Relaxed structures from a DFT study of NF3 adsorbed on bare Pt(111)

They can include metastable forms and reference structures, such as a clean host or a free molecule. Learned potentials proposed many of the starting structures, and made any amorphous part.

A slab (F3NPt64), relaxed in r2SCAN+rVV10 with the first 32 atoms held:
68
Lattice="11.1024 0 0 -5.5512 9.615 0 0 0 24" pbc="T T F"
Pt 0 1.603 5
Pt 2.776 1.603 5
Pt 5.551 1.603 5
Pt 8.327 1.603 5
Pt -1.388 4.006 5
Pt 1.388 4.006 5
Pt 4.163 4.006 5
Pt 6.939 4.006 5
Pt -2.776 6.41 5
Pt 0 6.41 5
Pt 2.776 6.41 5
Pt 5.551 6.41 5
Pt -4.163 8.814 5
Pt -1.388 8.814 5
Pt 1.388 8.814 5
Pt 4.163 8.814 5
Pt 1.388 0.801 7.266
Pt 4.163 0.801 7.266
Pt 6.939 0.801 7.266
Pt 9.715 0.801 7.266
Pt 0 3.205 7.266
Pt 2.776 3.205 7.266
Pt 5.551 3.205 7.266
Pt 8.327 3.205 7.266
Pt -1.388 5.609 7.266
Pt 1.388 5.609 7.266
Pt 4.163 5.609 7.266
Pt 6.939 5.609 7.266
Pt -2.776 8.012 7.266
Pt 0 8.012 7.266
Pt 2.776 8.012 7.266
Pt 5.551 8.012 7.266
Pt 0 -0.001 9.509
Pt 5.551 0.002 9.509
Pt -1.384 2.403 9.503
Pt 1.385 2.402 9.502
Pt 4.162 2.402 9.508
Pt 6.941 2.402 9.508
Pt 0 4.819 9.529
Pt 2.778 4.806 9.509
Pt 5.551 4.809 9.508
Pt 8.325 4.806 9.509
Pt -4.163 7.214 9.503
Pt -1.377 7.205 9.529
Pt 1.378 7.204 9.529
Pt 4.162 7.214 9.503
Pt -2.777 9.612 9.503
Pt 2.778 9.612 9.502
Pt 0 1.6 11.79
Pt 2.775 1.6 11.79
Pt 5.551 1.607 11.793
Pt 8.329 1.602 11.79
Pt -1.401 3.987 11.784
Pt 1.402 3.985 11.78
Pt 4.168 4.003 11.793
Pt 6.934 4.003 11.793
Pt -2.801 6.407 11.78
Pt 2.799 6.407 11.785
Pt 5.55 6.41 11.79
Pt -4.165 8.814 11.791
Pt -1.397 8.835 11.785
Pt 1.398 8.836 11.78
Pt 4.165 8.814 11.79
Pt 0 6.409 11.863
N 0 6.408 14.146
F 0.469 5.261 14.746
F -1.227 6.574 14.748
F 0.758 7.386 14.749

A slab (F3NPt64), relaxed in r2SCAN+rVV10 with the first 32 atoms held:
68
Lattice="11.1024 0 0 -5.5512 9.615 0 0 0 24" pbc="T T F"
Pt 0 1.603 5
Pt 2.776 1.603 5
Pt 5.551 1.603 5
Pt 8.327 1.603 5
Pt -1.388 4.006 5
Pt 1.388 4.006 5
Pt 4.163 4.006 5
Pt 6.939 4.006 5
Pt -2.776 6.41 5
Pt 0 6.41 5
Pt 2.776 6.41 5
Pt 5.551 6.41 5
Pt -4.163 8.814 5
Pt -1.388 8.814 5
Pt 1.388 8.814 5
Pt 4.163 8.814 5
Pt 1.388 0.801 7.266
Pt 4.163 0.801 7.266
Pt 6.939 0.801 7.266
Pt 9.715 0.801 7.266
Pt 0 3.205 7.266
Pt 2.776 3.205 7.266
Pt 5.551 3.205 7.266
Pt 8.327 3.205 7.266
Pt -1.388 5.609 7.266
Pt 1.388 5.609 7.266
Pt 4.163 5.609 7.266
Pt 6.939 5.609 7.266
Pt -2.776 8.012 7.266
Pt 0 8.012 7.266
Pt 2.776 8.012 7.266
Pt 5.551 8.012 7.266
Pt 2.776 -0.001 9.509
Pt 8.327 0.002 9.508
Pt -1.386 2.402 9.508
Pt 1.391 2.403 9.502
Pt 4.16 2.403 9.502
Pt 6.937 2.402 9.508
Pt -2.776 4.809 9.508
Pt -0.002 4.806 9.508
Pt 2.775 4.82 9.531
Pt 5.554 4.806 9.508
Pt -4.165 7.214 9.502
Pt -1.387 7.214 9.502
Pt 1.399 7.205 9.531
Pt 4.152 7.204 9.531
Pt -5.549 9.612 9.502
Pt -0.002 9.612 9.502
Pt 0.001 1.602 11.79
Pt 2.775 1.6 11.79
Pt 5.551 1.6 11.79
Pt 8.327 1.608 11.793
Pt -1.393 4.002 11.793
Pt 1.373 3.985 11.783
Pt 4.179 3.984 11.78
Pt 6.944 4.002 11.793
Pt -2.776 6.41 11.79
Pt -0.026 6.406 11.78
Pt 5.576 6.406 11.783
Pt -4.162 8.814 11.79
Pt -1.39 8.814 11.79
Pt 1.378 8.836 11.783
Pt 4.174 8.837 11.78
Pt 2.775 6.409 11.87
N 2.776 6.409 14.133
F 3.024 5.196 14.735
F 1.601 6.801 14.735
F 3.702 7.231 14.735

A slab (F3NPt64), relaxed in r2SCAN+rVV10 with the first 32 atoms held:
68
Lattice="11.1024 0 0 -5.5512 9.615 0 0 0 24" pbc="T T F"
Pt 0 1.603 5
Pt 2.776 1.603 5
Pt 5.551 1.603 5
Pt 8.327 1.603 5
Pt -1.388 4.006 5
Pt 1.388 4.006 5
Pt 4.163 4.006 5
Pt 6.939 4.006 5
Pt -2.776 6.41 5
Pt 0 6.41 5
Pt 2.776 6.41 5
Pt 5.551 6.41 5
Pt -4.163 8.814 5
Pt -1.388 8.814 5
Pt 1.388 8.814 5
Pt 4.163 8.814 5
Pt 1.388 0.801 7.266
Pt 4.163 0.801 7.266
Pt 6.939 0.801 7.266
Pt 9.715 0.801 7.266
Pt 0 3.205 7.266
Pt 2.776 3.205 7.266
Pt 5.551 3.205 7.266
Pt 8.327 3.205 7.266
Pt -1.388 5.609 7.266
Pt 1.388 5.609 7.266
Pt 4.163 5.609 7.266
Pt 6.939 5.609 7.266
Pt -2.776 8.012 7.266
Pt 0 8.012 7.266
Pt 2.776 8.012 7.266
Pt 5.551 8.012 7.266
Pt 0 0 9.509
Pt 5.551 0.002 9.508
Pt -1.385 2.403 9.502
Pt 1.384 2.403 9.502
Pt 4.162 2.402 9.508
Pt 6.941 2.402 9.508
Pt 0 4.82 9.531
Pt 2.778 4.806 9.509
Pt 5.551 4.809 9.508
Pt 8.324 4.806 9.509
Pt -4.162 7.214 9.503
Pt -1.377 7.204 9.531
Pt 1.376 7.205 9.531
Pt 4.163 7.214 9.502
Pt -2.778 9.612 9.502
Pt 2.777 9.612 9.502
Pt 0 1.6 11.79
Pt 2.774 1.603 11.79
Pt 5.551 1.608 11.792
Pt 8.327 1.601 11.79
Pt -1.403 3.984 11.779
Pt 1.402 3.986 11.784
Pt 4.169 4.003 11.793
Pt 6.934 4.003 11.792
Pt -2.8 6.407 11.784
Pt 2.802 6.407 11.78
Pt 5.552 6.411 11.79
Pt -4.165 8.814 11.791
Pt -1.399 8.837 11.78
Pt 1.398 8.836 11.784
Pt 4.165 8.815 11.791
Pt 0 6.41 11.869
N 0 6.409 14.133
F -0.384 5.232 14.735
F 1.211 6.666 14.735
F -0.828 7.33 14.735

A slab (F3NPt64), relaxed in r2SCAN+rVV10 with the first 32 atoms held:
68
Lattice="11.1024 0 0 -5.5512 9.615 0 0 0 24" pbc="T T F"
Pt 0 1.603 5
Pt 2.776 1.603 5
Pt 5.551 1.603 5
Pt 8.327 1.603 5
Pt -1.388 4.006 5
Pt 1.388 4.006 5
Pt 4.163 4.006 5
Pt 6.939 4.006 5
Pt -2.776 6.41 5
Pt 0 6.41 5
Pt 2.776 6.41 5
Pt 5.551 6.41 5
Pt -4.163 8.814 5
Pt -1.388 8.814 5
Pt 1.388 8.814 5
Pt 4.163 8.814 5
Pt 1.388 0.801 7.266
Pt 4.163 0.801 7.266
Pt 6.939 0.801 7.266
Pt 9.715 0.801 7.266
Pt 0 3.205 7.266
Pt 2.776 3.205 7.266
Pt 5.551 3.205 7.266
Pt 8.327 3.205 7.266
Pt -1.388 5.609 7.266
Pt 1.388 5.609 7.266
Pt 4.163 5.609 7.266
Pt 6.939 5.609 7.266
Pt -2.776 8.012 7.266
Pt 0 8.012 7.266
Pt 2.776 8.012 7.266
Pt 5.551 8.012 7.266
Pt 0 0 9.509
Pt 5.551 0.003 9.508
Pt -1.384 2.403 9.502
Pt 1.385 2.403 9.502
Pt 4.162 2.403 9.508
Pt 6.941 2.403 9.508
Pt 0 4.821 9.532
Pt 2.778 4.806 9.508
Pt 5.551 4.809 9.508
Pt 8.324 4.806 9.508
Pt -4.162 7.214 9.502
Pt -1.376 7.204 9.532
Pt 1.376 7.204 9.532
Pt 4.162 7.214 9.502
Pt -2.777 9.612 9.502
Pt 2.778 9.612 9.502
Pt 0 1.6 11.79
Pt 2.775 1.601 11.79
Pt 5.552 1.609 11.793
Pt 8.328 1.602 11.79
Pt -1.403 3.986 11.781
Pt 1.404 3.984 11.78
Pt 4.17 4.003 11.793
Pt 6.934 4.003 11.793
Pt -2.801 6.407 11.78
Pt 2.802 6.407 11.782
Pt 5.552 6.411 11.79
Pt -4.165 8.815 11.79
Pt -1.398 8.838 11.781
Pt 1.399 8.838 11.78
Pt 4.165 8.815 11.79
Pt 0.001 6.41 11.873
N 0.001 6.41 14.122
F 0.062 5.173 14.725
F -1.101 6.974 14.724
F 1.041 7.082 14.725

A slab (F3NPt64), relaxed in r2SCAN+rVV10 with the first 32 atoms held:
68
Lattice="11.1024 0 0 -5.5512 9.615 0 0 0 24" pbc="T T F"
Pt 0 1.603 5
Pt 2.776 1.603 5
Pt 5.551 1.603 5
Pt 8.327 1.603 5
Pt -1.388 4.006 5
Pt 1.388 4.006 5
Pt 4.163 4.006 5
Pt 6.939 4.006 5
Pt -2.776 6.41 5
Pt 0 6.41 5
Pt 2.776 6.41 5
Pt 5.551 6.41 5
Pt -4.163 8.814 5
Pt -1.388 8.814 5
Pt 1.388 8.814 5
Pt 4.163 8.814 5
Pt 1.388 0.801 7.266
Pt 4.163 0.801 7.266
Pt 6.939 0.801 7.266
Pt 9.715 0.801 7.266
Pt 0 3.205 7.266
Pt 2.776 3.205 7.266
Pt 5.551 3.205 7.266
Pt 8.327 3.205 7.266
Pt -1.388 5.609 7.266
Pt 1.388 5.609 7.266
Pt 4.163 5.609 7.266
Pt 6.939 5.609 7.266
Pt -2.776 8.012 7.266
Pt 0 8.012 7.266
Pt 2.776 8.012 7.266
Pt 5.551 8.012 7.266
Pt 2.775 0 9.492
Pt -1.379 2.398 9.499
Pt 1.405 2.423 9.519
Pt 4.163 2.407 9.494
Pt 6.938 2.401 9.496
Pt -2.775 4.808 9.497
Pt 0.01 4.8 9.524
Pt 5.555 4.804 9.494
Pt -1.386 7.212 9.49
Pt 1.4 7.203 9.538
Pt 6.935 7.208 9.494
Pt 0 9.612 9.489
Pt 2.787 9.609 9.524
Pt 5.543 9.589 9.518
Pt 2.772 4.838 9.594
Pt 4.134 7.198 9.595
Pt 0.026 1.586 11.757
Pt 2.812 1.566 11.779
Pt 5.565 1.592 11.79
Pt 8.323 1.616 11.771
Pt -1.403 4 11.77
Pt 1.378 3.953 11.843
Pt 4.229 3.951 11.776
Pt 6.964 3.99 11.796
Pt -2.761 6.401 11.79
Pt -0.033 6.42 11.756
Pt 5.63 6.378 11.777
Pt -4.115 8.799 11.779
Pt -1.374 8.805 11.792
Pt 1.361 8.834 11.757
Pt 4.203 8.845 11.843
Pt 2.852 6.362 11.961
F 1.334 4.005 13.796
N 2.62 6.496 13.76
F 4.148 8.861 13.796
F 3.592 5.931 14.507

A slab (F3NPt64), relaxed in rev-vdW-DF2 with the first 32 atoms held:
68
Lattice="11.1835 0 0 -5.5917 9.6852 0 0 0 24.1752" pbc="T T F"
Pt 0 1.615 5.037
Pt 2.796 1.615 5.037
Pt 5.591 1.615 5.037
Pt 8.388 1.615 5.037
Pt -1.398 4.035 5.037
Pt 1.398 4.035 5.037
Pt 4.193 4.035 5.037
Pt 6.99 4.035 5.037
Pt -2.796 6.457 5.037
Pt 0 6.457 5.037
Pt 2.796 6.457 5.037
Pt 5.592 6.457 5.037
Pt -4.193 8.878 5.037
Pt -1.398 8.878 5.037
Pt 1.398 8.878 5.037
Pt 4.193 8.878 5.037
Pt 1.398 0.807 7.319
Pt 4.193 0.807 7.319
Pt 6.99 0.807 7.319
Pt 9.786 0.807 7.319
Pt 0 3.228 7.319
Pt 2.796 3.228 7.319
Pt 5.592 3.228 7.319
Pt 8.388 3.228 7.319
Pt -1.398 5.65 7.319
Pt 1.398 5.65 7.319
Pt 4.193 5.65 7.319
Pt 6.99 5.65 7.319
Pt -2.796 8.07 7.319
Pt 0 8.07 7.319
Pt 2.796 8.07 7.319
Pt 5.592 8.07 7.319
Pt 0.001 -0.001 9.577
Pt 2.796 0 9.579
Pt 5.591 -0.001 9.577
Pt 8.388 0.001 9.578
Pt -1.398 2.421 9.578
Pt 1.399 2.421 9.576
Pt 4.193 2.42 9.577
Pt 6.989 2.421 9.578
Pt -2.796 4.843 9.578
Pt -0.001 4.842 9.578
Pt 2.796 4.845 9.581
Pt 5.592 4.842 9.578
Pt -4.194 7.264 9.577
Pt -1.398 7.264 9.577
Pt 1.4 7.263 9.581
Pt 4.192 7.263 9.581
Pt 0 1.614 11.873
Pt 2.796 1.614 11.873
Pt 5.592 1.614 11.873
Pt 8.388 1.615 11.874
Pt -1.399 4.034 11.874
Pt 1.394 4.031 11.871
Pt 4.197 4.031 11.871
Pt 6.991 4.034 11.874
Pt -2.796 6.457 11.873
Pt -0.005 6.455 11.871
Pt 2.796 6.456 11.883
Pt 5.597 6.455 11.871
Pt -4.194 8.878 11.873
Pt -1.398 8.878 11.873
Pt 1.396 8.883 11.871
Pt 4.196 8.883 11.871
N 2.796 6.456 14.723
F 3.002 5.219 15.336
F 1.621 6.896 15.336
F 3.764 7.254 15.336

A slab (F3NPt64), relaxed in vdW-DF2 with the first 32 atoms held:
68
Lattice="11.6431 0 0 -5.8215 10.0832 0 0 0 25.1688" pbc="T T F"
Pt 0 1.681 5.244
Pt 2.911 1.681 5.244
Pt 5.821 1.681 5.244
Pt 8.732 1.681 5.244
Pt -1.456 4.201 5.244
Pt 1.456 4.201 5.244
Pt 4.366 4.201 5.244
Pt 7.277 4.201 5.244
Pt -2.911 6.722 5.244
Pt 0 6.722 5.244
Pt 2.911 6.722 5.244
Pt 5.821 6.722 5.244
Pt -4.366 9.243 5.244
Pt -1.456 9.243 5.244
Pt 1.456 9.243 5.244
Pt 4.366 9.243 5.244
Pt 1.456 0.84 7.62
Pt 4.366 0.84 7.62
Pt 7.277 0.84 7.62
Pt 10.188 0.84 7.62
Pt 0 3.361 7.62
Pt 2.911 3.361 7.62
Pt 5.821 3.361 7.62
Pt 8.732 3.361 7.62
Pt -1.456 5.882 7.62
Pt 1.456 5.882 7.62
Pt 4.366 5.882 7.62
Pt 7.277 5.882 7.62
Pt -2.911 8.402 7.62
Pt 0 8.402 7.62
Pt 2.911 8.402 7.62
Pt 5.821 8.402 7.62
Pt 0.001 0 9.971
Pt 2.911 -0.001 9.973
Pt 5.82 0 9.97
Pt 8.732 0 9.972
Pt -1.455 2.52 9.972
Pt 1.456 2.519 9.97
Pt 4.366 2.519 9.971
Pt 7.277 2.52 9.972
Pt -2.911 5.041 9.972
Pt -0.001 5.041 9.972
Pt 2.911 5.04 9.971
Pt 5.822 5.041 9.972
Pt -4.365 7.563 9.971
Pt -1.456 7.563 9.971
Pt 1.455 7.562 9.971
Pt 4.367 7.562 9.971
Pt 0 1.679 12.372
Pt 2.91 1.68 12.372
Pt 5.821 1.679 12.372
Pt 8.732 1.681 12.373
Pt -1.457 4.2 12.373
Pt 1.452 4.197 12.369
Pt 4.37 4.197 12.369
Pt 7.278 4.2 12.373
Pt -2.911 6.722 12.372
Pt -0.005 6.72 12.369
Pt 2.911 6.721 12.36
Pt 5.827 6.72 12.37
Pt -4.366 9.242 12.372
Pt -1.455 9.242 12.372
Pt 1.454 9.247 12.369
Pt 4.368 9.247 12.369
N 2.911 6.721 15.438
F 3.282 5.49 16.073
F 1.659 7.015 16.073
F 3.792 7.659 16.073

A slab (F3NPt64), relaxed in rev-vdW-DF2 with the first 32 atoms held:
68
Lattice="11.1835 0 0 -5.5917 9.6852 0 0 0 24.1752" pbc="T T F"
Pt 0 1.615 5.037
Pt 2.796 1.615 5.037
Pt 5.591 1.615 5.037
Pt 8.388 1.615 5.037
Pt -1.398 4.035 5.037
Pt 1.398 4.035 5.037
Pt 4.193 4.035 5.037
Pt 6.99 4.035 5.037
Pt -2.796 6.457 5.037
Pt 0 6.457 5.037
Pt 2.796 6.457 5.037
Pt 5.592 6.457 5.037
Pt -4.193 8.878 5.037
Pt -1.398 8.878 5.037
Pt 1.398 8.878 5.037
Pt 4.193 8.878 5.037
Pt 1.398 0.807 7.319
Pt 4.193 0.807 7.319
Pt 6.99 0.807 7.319
Pt 9.786 0.807 7.319
Pt 0 3.228 7.319
Pt 2.796 3.228 7.319
Pt 5.592 3.228 7.319
Pt 8.388 3.228 7.319
Pt -1.398 5.65 7.319
Pt 1.398 5.65 7.319
Pt 4.193 5.65 7.319
Pt 6.99 5.65 7.319
Pt -2.796 8.07 7.319
Pt 0 8.07 7.319
Pt 2.796 8.07 7.319
Pt 5.592 8.07 7.319
Pt 2.794 0.001 9.56
Pt -1.39 2.417 9.567
Pt 1.415 2.441 9.586
Pt 4.194 2.425 9.562
Pt 6.988 2.42 9.565
Pt -2.795 4.845 9.565
Pt 0.011 4.836 9.592
Pt 5.595 4.841 9.562
Pt -1.397 7.266 9.558
Pt 1.411 7.257 9.605
Pt 6.986 7.263 9.562
Pt -0.001 9.683 9.558
Pt 2.807 9.679 9.592
Pt 5.583 9.661 9.587
Pt 2.791 4.873 9.661
Pt 4.165 7.253 9.661
Pt 0.024 1.602 11.835
Pt -0.033 6.47 11.836
Pt 1.37 8.9 11.836
Pt 2.831 1.58 11.859
Pt 5.605 1.604 11.872
Pt 8.383 1.631 11.851
Pt -1.414 4.032 11.851
Pt 1.39 3.988 11.924
Pt 4.261 3.982 11.855
Pt 7.014 4.022 11.876
Pt -2.781 6.45 11.872
Pt 5.671 6.426 11.856
Pt -4.146 8.865 11.859
Pt -1.385 8.871 11.873
Pt 4.231 8.911 11.924
Pt 2.874 6.413 12.045
F 1.339 4.037 13.898
N 2.65 6.543 13.862
F 4.164 8.934 13.897
F 3.639 5.976 14.618

A slab (F3NPt64), relaxed in vdW-DF2 with the first 32 atoms held:
68
Lattice="11.6431 0 0 -5.8215 10.0832 0 0 0 25.1688" pbc="T T F"
Pt 0 1.681 5.244
Pt 2.911 1.681 5.244
Pt 5.821 1.681 5.244
Pt 8.732 1.681 5.244
Pt -1.456 4.201 5.244
Pt 1.456 4.201 5.244
Pt 4.366 4.201 5.244
Pt 7.277 4.201 5.244
Pt -2.911 6.722 5.244
Pt 0 6.722 5.244
Pt 2.911 6.722 5.244
Pt 5.821 6.722 5.244
Pt -4.366 9.243 5.244
Pt -1.456 9.243 5.244
Pt 1.456 9.243 5.244
Pt 4.366 9.243 5.244
Pt 1.456 0.84 7.62
Pt 4.366 0.84 7.62
Pt 7.277 0.84 7.62
Pt 10.188 0.84 7.62
Pt 0 3.361 7.62
Pt 2.911 3.361 7.62
Pt 5.821 3.361 7.62
Pt 8.732 3.361 7.62
Pt -1.456 5.882 7.62
Pt 1.456 5.882 7.62
Pt 4.366 5.882 7.62
Pt 7.277 5.882 7.62
Pt -2.911 8.402 7.62
Pt 0 8.402 7.62
Pt 2.911 8.402 7.62
Pt 5.821 8.402 7.62
Pt 4.37 2.524 9.949
Pt 7.281 2.512 9.95
Pt -2.904 5.038 9.95
Pt -1.446 7.558 9.943
Pt 7.275 7.554 9.949
Pt -2.912 10.082 9.946
Pt 0.006 10.074 9.943
Pt -1.435 2.506 9.952
Pt 1.49 2.552 9.983
Pt 0.026 5.029 9.985
Pt 5.824 5.037 9.951
Pt 1.481 7.546 10.002
Pt 5.812 10.036 9.981
Pt 2.934 10.063 9.986
Pt 2.911 5.082 10.102
Pt 4.33 7.537 10.1
Pt 0.06 1.64 12.308
Pt 8.735 1.689 12.332
Pt -1.465 4.185 12.332
Pt -0.03 6.732 12.316
Pt 1.426 9.257 12.317
Pt 2.988 1.607 12.359
Pt 5.857 1.648 12.373
Pt 1.454 4.099 12.43
Pt 4.486 4.099 12.356
Pt 7.333 4.162 12.375
Pt -2.869 6.695 12.373
Pt 5.967 6.661 12.355
Pt -4.27 9.204 12.359
Pt -1.422 9.216 12.373
Pt 4.445 9.287 12.428
Pt 3.072 6.627 12.588
F 1.375 4.154 14.442
N 2.812 6.767 14.418
F 4.363 9.324 14.44
F 3.828 6.187 15.217
